Relaxed structures: Sc2O3

In Sc2O3, every Sc atom was replaced by Al, Ga or La. Each began in the structure of Sc2O3, and the atoms and the lattice relaxed within its symmetry.

Sc2O3 (Pnma), relaxed in r2SCAN+D3(BJ)-ATM:
{"group": "Pnma", "cell": {"a": 5.605, "b": 3.043, "c": 12.009}, "sites": [["O", "4c", 0.0252, 0.25, 0.6055], ["O", "4c", 0.1349, 0.75, 0.9352], ["O", "4c", 0.1365, 0.25, 0.2202], ["Sc", "4c", 0.1751, 0.25, 0.8009], ["Sc", "4c", 0.239, 0.75, 0.5486]]}

Al2O3 (Pnma), relaxed in PBEsol (doubtful: two programs disagree under PBEsol):
{"group": "Pnma", "cell": {"a": 5.363, "b": 2.806, "c": 14.603}, "sites": [["Al", "4c", 0.1839, 0.25, 0.1394], ["Al", "4c", 0.1872, 0.75, 0.3422], ["O", "4c", 0.1288, 0.25, 0.2595], ["O", "4c", 0.1308, 0.75, 0.899], ["O", "4c", 0.1335, 0.25, 0.6099]]}

Ga2O3 (Pnma), held on the lattice of Sc2O3, relaxed in r2SCAN (doubtful: the cells may differ in a second way, such as a distortion that only some of them made, so their differences needn't come from the stated change):
{"group": "Pnma", "cell": {"a": 5.614, "b": 3.049, "c": 12.065}, "sites": [["Ga", "4c", 0.2141, 0.25, 0.1024], ["Ga", "4c", 0.2154, 0.75, 0.3456], ["O", "4c", 0.0958, 0.25, 0.5912], ["O", "4c", 0.1141, 0.75, 0.9265], ["O", "4c", 0.1558, 0.25, 0.2537]]}
